Relaxed structures from a DFT study of N on C's site next to S on C's site in SiC (P63mc); 4H polytype

They can include metastable forms, forms that only their symmetry keeps from distorting, and reference structures, such as a clean host or a free molecule. Many lattices were held, and may come from another functional. Learned potentials proposed many of the starting structures, and made any amorphous part.

A supercell with the defect (78 C, 1 N, 1 S and 80 Si atoms, charge +1), relaxed in r2SCAN:
160
Lattice="-6.1558 10.6622 0 7.6948 -2.6655 -10.0772 -12.3116 -5.3311 0" pbc="T T T"
Si -0.003 -5.324 -10.075
Si -3.078 -0.014 -10.073
Si 0.021 -0.022 -10.072
Si 3.085 0.006 -10.076
Si 1.575 2.661 -10.074
Si 0.004 5.34 -10.073
Si 1.551 -2.647 -10.044
Si 4.615 -2.637 -10.048
Si -4.821 2.541 -10.001
Si -1.337 2.545 -9.996
Si -3.078 5.97 -9.789
C -6.146 -5.309 -8.192
C -3.067 -5.33 -8.191
C -7.697 -2.662 -8.191
C -4.616 -2.658 -8.193
C -1.544 -2.666 -8.192
C 1.477 -2.606 -8.163
C 4.68 -2.606 -8.164
C -9.246 0.002 -8.188
C -6.168 -0.007 -8.19
C -3.078 -0.004 -8.192
C -0.004 0.015 -8.185
C 3.078 0.009 -8.185
C -4.633 2.641 -8.166
C -1.527 2.65 -8.163
C -10.768 2.665 -8.192
C -7.697 2.663 -8.188
C 1.541 2.672 -8.185
C -6.118 5.334 -8.188
C -0.036 5.336 -8.185
N -3.076 5.182 -8.092
Si -3.079 7.19 -7.722
Si -4.616 -6.218 -7.568
Si -3.079 -3.551 -7.568
Si -6.155 -3.542 -7.567
Si -7.709 -0.893 -7.554
Si -4.622 -0.889 -7.563
Si -1.535 -0.892 -7.555
Si -9.241 1.779 -7.556
Si 3.081 1.781 -7.554
Si -7.684 4.441 -7.563
Si 1.528 4.445 -7.551
Si -0.007 -3.536 -7.549
Si 1.529 -0.863 -7.538
Si 4.631 -0.86 -7.549
Si -6.186 1.755 -7.533
Si -3.077 1.753 -7.547
Si 0.024 1.767 -7.529
Si -4.626 4.406 -7.531
Si -1.53 4.41 -7.527
Si 0.005 7.128 -7.547
C -7.705 -6.213 -5.663
C -9.237 -3.55 -5.661
C -3.08 -3.552 -5.672
C -6.158 -3.548 -5.67
C -10.777 -0.887 -5.66
C -7.699 -0.888 -5.66
C -4.619 -0.877 -5.672
C -1.539 -0.889 -5.661
C 1.538 -0.88 -5.652
C -12.311 1.776 -5.659
C -9.236 1.778 -5.661
C -6.162 1.773 -5.652
C -3.078 1.776 -5.662
C -10.775 4.442 -5.67
C -7.687 4.437 -5.672
C -4.616 4.437 -5.666
C -1.542 4.439 -5.662
C -6.162 7.105 -5.662
C -3.082 7.099 -5.741
C 0.002 1.776 -5.649
Si -6.169 -5.334 -5.073
Si -4.618 -2.648 -5.073
Si -9.224 5.326 -5.078
Si -3.079 5.348 -5.058
Si -4.607 7.99 -5.065
Si -1.556 7.989 -5.07
Si -10.77 -2.663 -5.031
Si -7.699 -2.664 -5.041
Si -1.538 -2.666 -5.042
Si -12.31 0.003 -5.035
Si -9.236 0 -5.036
Si -6.16 -0.003 -5.032
Si -3.076 -0.002 -5.035
Si 0.001 -0.003 -5.028
Si 3.073 0.006 -5.035
Si -10.775 2.665 -5.041
Si -7.698 2.663 -5.036
Si -4.617 2.661 -5.033
Si -1.538 2.663 -5.03
Si -6.155 5.333 -5.041
C -7.696 -2.668 -3.151
C -4.616 -2.647 -3.177
C -12.313 0 -3.15
C -13.86 2.662 -3.168
C -7.694 2.666 -3.15
C -4.616 2.666 -3.154
C -12.326 5.324 -3.171
C -9.22 5.323 -3.175
C -6.153 5.327 -3.154
C -3.079 5.333 -3.165
C -7.695 7.993 -3.152
C -4.616 7.993 -3.165
C -9.238 -5.332 -3.147
C -10.772 -2.665 -3.146
C -9.233 -0.001 -3.148
C -6.155 -0.002 -3.145
C -3.079 -0.001 -3.147
C -0.004 -0.002 -3.145
C -10.774 2.666 -3.147
C -1.539 2.667 -3.15
Si -10.772 6.224 -2.756
Si -10.778 -4.443 -2.518
Si -7.709 -4.441 -2.529
Si -12.311 -1.777 -2.518
Si -9.234 -1.778 -2.517
Si -6.163 -1.777 -2.516
Si -3.069 -1.774 -2.516
Si -13.854 0.886 -2.529
Si -10.772 0.883 -2.52
Si -7.693 0.887 -2.513
Si -4.616 0.892 -2.512
Si -1.539 0.891 -2.511
Si -15.395 3.55 -2.529
Si -12.321 3.54 -2.538
Si -9.23 3.544 -2.529
Si -6.151 3.551 -2.519
Si -3.077 3.557 -2.524
Si -7.682 6.221 -2.531
Si -4.612 6.221 -2.528
Si -6.152 8.883 -2.524
C -10.784 -4.441 -0.625
C -12.306 -1.771 -0.625
C -9.233 -1.779 -0.621
C -6.201 -1.758 -0.633
C -13.852 0.877 -0.632
C -10.769 0.889 -0.627
C -7.693 0.894 -0.624
C -4.615 0.911 -0.627
C -1.535 0.908 -0.625
C -15.396 3.549 -0.629
C -12.331 3.521 -0.631
C -9.222 3.53 -0.628
C -6.151 3.556 -0.623
C -3.075 3.559 -0.628
C -13.882 6.215 -0.624
C -7.664 6.218 -0.626
C -4.605 6.222 -0.63
S -10.772 6.307 -0.575
C -9.186 8.91 -0.631
C -6.155 8.883 -0.625
Si -13.846 -2.656 -0.003
Si -10.774 -2.663 -0.002
Si -12.308 0 -0.004
Si -9.226 0.001 -0.002
Si -0.013 0.004 -0.002
Si -13.879 2.633 -0.001
Si -15.428 5.322 0
Si -3.075 5.326 -0.003
Si -4.623 7.995 -0.001

A supercell with the defect (46 C, 1 N, 1 S and 48 Si atoms, charge +1), relaxed in r2SCAN:
96
Lattice="9.2337 5.3311 0 -9.2337 5.3311 0 0 5.3311 10.0772" pbc="T T T"
Si -4.619 2.668 0.002
Si 1.538 2.668 0.001
Si -6.119 5.324 0.002
Si -3.064 5.349 0.031
Si -0.012 5.349 0.029
Si 3.042 5.324 0.002
Si -4.64 7.977 0.002
Si -1.539 7.994 0.006
Si 1.563 7.979 0.003
Si 5.948 5.209 0.08
Si 0.206 10.542 0.079
Si -1.539 3.289 0.262
C 1.503 2.667 1.892
C -6.159 5.334 1.891
C 3.081 5.332 1.89
C 6.142 5.318 1.914
C -3.136 5.376 1.916
C 0.057 5.379 1.912
C -4.636 8.007 1.892
C -1.54 7.996 1.893
C 1.556 8.009 1.892
C 4.649 7.997 1.892
C 0.012 10.649 1.913
N -1.543 2.551 1.985
Si -1.538 4.51 2.371
Si 4.59 4.432 2.544
Si -4.623 4.456 2.528
Si 1.547 4.457 2.527
Si -6.167 7.103 2.528
Si -3.099 7.123 2.533
Si 0.021 7.126 2.533
Si 3.086 7.103 2.527
Si -1.538 9.759 2.524
Si 1.565 9.765 2.545
Si 0.012 1.745 2.551
Si 6.144 7.076 2.551
C -1.537 4.431 4.339
C 1.551 4.434 4.412
C -6.157 7.102 4.417
C -3.078 7.115 4.417
C 0 7.115 4.418
C 3.079 7.102 4.417
C 6.156 7.104 4.417
C -4.618 9.769 4.426
C -1.538 9.784 4.407
C 1.542 9.769 4.426
C 4.606 9.765 4.413
C -0.001 12.436 4.418
Si -3.079 5.317 4.982
Si 0.001 5.318 4.982
Si 3.079 5.329 5.045
Si -7.689 7.995 5.041
Si -4.621 7.992 5.042
Si -1.539 8.014 5.013
Si 1.542 7.992 5.042
Si 4.611 7.995 5.041
Si 7.695 8.01 5.022
Si -3.079 10.659 5.046
Si 0.001 10.66 5.047
Si 3.077 10.66 5.045
C 0.009 5.321 6.893
C -4.619 7.992 6.927
C -1.54 8.017 6.904
C 1.54 7.992 6.927
C 4.615 7.995 6.926
C -6.154 10.658 6.93
C -3.077 10.662 6.93
C -0.002 10.662 6.931
C 3.075 10.659 6.93
C 6.145 10.652 6.893
C -1.539 13.333 6.917
C 1.54 13.327 6.927
Si -1.54 6.225 7.316
Si 1.547 6.219 7.544
Si 6.153 8.877 7.544
Si 4.607 11.55 7.544
Si 0.001 14.208 7.544
Si -6.155 8.883 7.559
Si -3.088 8.887 7.558
Si 0.007 8.887 7.558
Si 3.075 8.883 7.559
Si -4.617 11.552 7.562
Si -1.54 11.556 7.559
Si 1.537 11.553 7.563
C 1.567 6.217 9.449
C -3.129 8.906 9.441
C 0.05 8.908 9.439
C 6.14 8.861 9.449
C 4.586 11.548 9.449
C -1.539 11.575 9.448
C 0.014 14.194 9.449
S -1.543 6.312 9.504
C -6.15 8.885 9.457
C 3.07 8.884 9.455
C -4.613 11.558 9.451
C 1.534 11.561 9.452

A supercell with the defect (46 C, 1 N, 1 S and 48 Si atoms, charge +1), relaxed in HSE06:
96
Lattice="9.2337 5.3311 0 -9.2337 5.3311 0 0 5.3311 10.0772" pbc="T T T"
Si -4.618 2.668 0.002
Si 1.538 2.669 0.001
Si -6.12 5.324 0.001
Si 3.043 5.324 0.001
Si -3.07 5.352 0.03
Si -0.007 5.353 0.028
Si -4.641 7.978 0.002
Si -1.539 7.993 0.006
Si 1.564 7.979 0.002
Si 5.949 5.208 0.079
Si 0.205 10.542 0.078
Si -1.539 3.297 0.272
C 1.503 2.667 1.893
C -6.16 5.334 1.89
C 3.082 5.333 1.89
C 6.142 5.316 1.914
C -3.139 5.379 1.916
C 0.059 5.382 1.912
C -4.637 8.008 1.892
C -1.54 7.996 1.894
C 1.557 8.01 1.892
C 4.65 7.997 1.893
C 0.013 10.648 1.913
N -1.542 2.544 1.988
Si -1.538 4.511 2.366
Si 4.59 4.433 2.545
Si -4.624 4.456 2.528
Si 1.547 4.456 2.527
Si -6.167 7.104 2.528
Si -3.1 7.124 2.533
Si 0.022 7.127 2.533
Si 3.087 7.104 2.526
Si -1.538 9.759 2.525
Si 1.565 9.766 2.546
Si 0.01 1.745 2.55
Si 6.146 7.076 2.551
C -1.537 4.43 4.336
C 1.551 4.433 4.412
C -6.157 7.101 4.417
C -3.078 7.115 4.418
C 0 7.115 4.418
C 3.079 7.102 4.417
C 6.156 7.104 4.418
C -4.618 9.769 4.427
C -1.538 9.784 4.408
C 1.542 9.769 4.427
C 4.606 9.764 4.412
C 0 12.435 4.418
Si -3.078 5.317 4.98
Si 0.001 5.317 4.98
Si 3.079 5.328 5.044
Si -7.69 7.995 5.04
Si -4.62 7.992 5.042
Si -1.539 8.014 5.013
Si 1.542 7.992 5.043
Si 4.611 7.995 5.04
Si 7.695 8.01 5.022
Si -3.079 10.659 5.047
Si 0.001 10.659 5.047
Si 3.077 10.659 5.045
C 0.01 5.32 6.892
C -4.619 7.992 6.928
C -1.54 8.017 6.904
C 1.539 7.992 6.928
C 4.615 7.995 6.926
C -6.154 10.658 6.93
C -3.077 10.661 6.931
C -0.002 10.661 6.932
C 3.075 10.658 6.93
C 6.145 10.651 6.891
C -1.539 13.332 6.917
C 1.54 13.326 6.926
Si -1.54 6.223 7.314
Si 1.546 6.218 7.543
Si 6.152 8.877 7.543
Si 4.607 11.549 7.544
Si 0.001 14.208 7.543
Si -6.155 8.883 7.559
Si -3.087 8.886 7.559
Si 0.006 8.887 7.56
Si 3.075 8.883 7.559
Si -4.617 11.552 7.561
Si -1.54 11.556 7.56
Si 1.537 11.552 7.562
C 1.567 6.217 9.449
C -3.127 8.907 9.444
C 0.048 8.909 9.442
C 6.139 8.859 9.449
C 4.587 11.548 9.449
C -4.615 11.56 9.45
C -1.539 11.573 9.449
C 0.014 14.192 9.448
S -1.542 6.31 9.502
C -6.15 8.885 9.457
C 3.07 8.885 9.455
C 1.536 11.562 9.451

A supercell with the defect (46 C, 1 N, 1 S and 48 Si atoms, charge +1), relaxed in PBEsol:
96
Lattice="9.2337 5.3311 0 -9.2337 5.3311 0 0 5.3311 10.0772" pbc="T T T"
Si 1.542 2.67 0.001
Si -6.12 5.323 0.003
Si 3.043 5.324 0.003
Si -3.07 5.352 0.025
Si -0.006 5.353 0.022
Si -4.639 7.981 0.003
Si -1.54 7.993 0.007
Si 1.562 7.985 0.003
Si 4.611 8 0.003
Si 5.937 5.202 0.085
Si 0.214 10.539 0.084
Si -1.539 3.255 0.234
C 1.505 2.667 1.892
C -6.158 5.334 1.89
C 3.08 5.332 1.889
C 6.145 5.321 1.916
C -3.124 5.36 1.912
C 0.044 5.365 1.907
C -4.634 8.003 1.892
C -1.541 7.994 1.894
C 1.552 8.006 1.892
C 4.646 7.996 1.893
C 0.009 10.654 1.915
N -1.544 2.59 1.979
Si -1.538 4.504 2.417
Si 4.591 4.433 2.54
Si -4.624 4.454 2.526
Si 1.548 4.455 2.524
Si -6.167 7.101 2.527
Si -3.097 7.115 2.531
Si 0.018 7.12 2.532
Si 3.085 7.101 2.526
Si -1.538 9.761 2.523
Si 1.564 9.767 2.541
Si 0.013 1.747 2.552
Si 6.142 7.077 2.552
C -1.536 4.43 4.353
C 1.551 4.433 4.411
C -6.158 7.101 4.416
C -3.077 7.112 4.417
C 0 7.112 4.417
C 3.08 7.101 4.415
C 6.157 7.106 4.418
C -4.617 9.768 4.424
C -1.537 9.783 4.406
C 1.542 9.768 4.424
C 4.607 9.764 4.412
C -0.001 12.437 4.419
Si -3.081 5.319 4.988
Si 0.005 5.319 4.989
Si 3.08 5.328 5.043
Si -7.689 7.995 5.041
Si -4.621 7.991 5.038
Si -1.539 8.013 5.012
Si 1.543 7.992 5.039
Si 4.611 7.995 5.041
Si 7.695 8.006 5.029
Si -3.078 10.659 5.044
Si 0.002 10.659 5.045
Si 3.077 10.66 5.044
C 0.011 5.32 6.898
C -4.619 7.993 6.925
C -1.54 8.021 6.904
C 1.54 7.993 6.924
C 4.615 7.995 6.926
C -6.154 10.659 6.929
C -3.077 10.663 6.929
C -0.001 10.663 6.93
C 3.075 10.659 6.929
C 6.144 10.652 6.898
C -1.539 13.331 6.92
C 1.54 13.327 6.927
Si -1.54 6.228 7.318
Si 1.548 6.221 7.545
Si 6.153 8.876 7.545
Si 4.606 11.552 7.545
Si 0.001 14.208 7.546
Si -6.155 8.884 7.559
Si -3.089 8.888 7.554
Si 0.009 8.889 7.554
Si 3.075 8.884 7.558
Si -4.617 11.553 7.561
Si -1.54 11.556 7.56
Si 1.537 11.554 7.562
C 1.57 6.222 9.447
C -3.131 8.909 9.44
C 0.053 8.911 9.437
C 6.143 8.857 9.447
C -1.539 11.571 9.449
C 4.584 11.552 9.448
C 0.01 14.192 9.447
S -1.545 6.326 9.517
C -6.151 8.887 9.455
C 3.071 8.886 9.454
C -4.614 11.561 9.451
C 1.535 11.565 9.452

A supercell with the defect (46 C, 1 N, 1 S and 48 Si atoms, charge +1), relaxed in RPBE:
96
Lattice="9.2337 5.3311 0 -9.2337 5.3311 0 0 5.3311 10.0772" pbc="T T T"
Si 1.542 2.669 0.001
Si -6.12 5.323 0.002
Si 3.043 5.324 0.002
Si -3.068 5.35 0.027
Si -0.009 5.35 0.025
Si -4.638 7.98 0.003
Si -1.539 7.993 0.006
Si 1.562 7.983 0.003
Si 4.612 7.999 0.002
Si 5.942 5.205 0.083
Si 0.211 10.54 0.082
Si -1.539 3.273 0.246
C 1.505 2.667 1.892
C -6.159 5.334 1.89
C 3.081 5.333 1.889
C 6.145 5.319 1.916
C -3.13 5.367 1.914
C 0.051 5.371 1.91
C -4.634 8.005 1.892
C -1.541 7.994 1.894
C 1.553 8.007 1.892
C 4.647 7.996 1.893
C 0.01 10.651 1.915
N -1.543 2.571 1.984
Si -1.538 4.507 2.397
Si 4.591 4.432 2.542
Si -4.625 4.454 2.528
Si 1.548 4.455 2.526
Si -6.166 7.102 2.528
Si -3.098 7.119 2.532
Si 0.019 7.123 2.533
Si 3.085 7.102 2.526
Si -1.538 9.76 2.524
Si 1.564 9.766 2.542
Si 0.015 1.745 2.553
Si 6.14 7.076 2.553
C -1.537 4.43 4.345
C 1.551 4.433 4.412
C -6.158 7.101 4.416
C -3.078 7.113 4.418
C 0 7.113 4.418
C 3.079 7.101 4.416
C 6.156 7.105 4.419
C -4.618 9.768 4.425
C -1.538 9.784 4.407
C 1.542 9.769 4.425
C 4.606 9.764 4.413
C -0.001 12.436 4.42
Si -3.079 5.318 4.985
Si 0.003 5.318 4.986
Si 3.08 5.328 5.044
Si -7.689 7.995 5.041
Si -4.621 7.992 5.039
Si -1.539 8.013 5.013
Si 1.543 7.992 5.04
Si 4.611 7.995 5.041
Si 7.695 8.008 5.026
Si -3.079 10.659 5.045
Si 0.002 10.659 5.046
Si 3.077 10.66 5.044
C 0.011 5.32 6.896
C -4.619 7.993 6.925
C -1.54 8.021 6.904
C 1.54 7.992 6.925
C 4.615 7.995 6.926
C -6.154 10.659 6.929
C -3.077 10.662 6.929
C -0.001 10.663 6.93
C 3.074 10.659 6.929
C 6.144 10.651 6.896
C -1.539 13.332 6.918
C 1.54 13.327 6.927
Si -1.54 6.227 7.317
Si 1.547 6.22 7.544
Si 6.153 8.877 7.544
Si 4.607 11.551 7.545
Si 0.001 14.208 7.545
Si -6.155 8.884 7.559
Si -3.089 8.888 7.555
Si 0.009 8.888 7.555
Si 3.075 8.884 7.559
Si -4.617 11.552 7.562
Si -1.54 11.556 7.559
Si 1.537 11.553 7.563
C 1.569 6.221 9.447
C -3.132 8.907 9.439
C 0.053 8.908 9.436
C 6.143 8.858 9.446
C -1.539 11.572 9.448
C 4.585 11.552 9.447
C 0.011 14.192 9.447
S -1.544 6.325 9.512
C -6.152 8.886 9.455
C 3.071 8.886 9.454
C -4.613 11.56 9.451
C 1.534 11.563 9.452
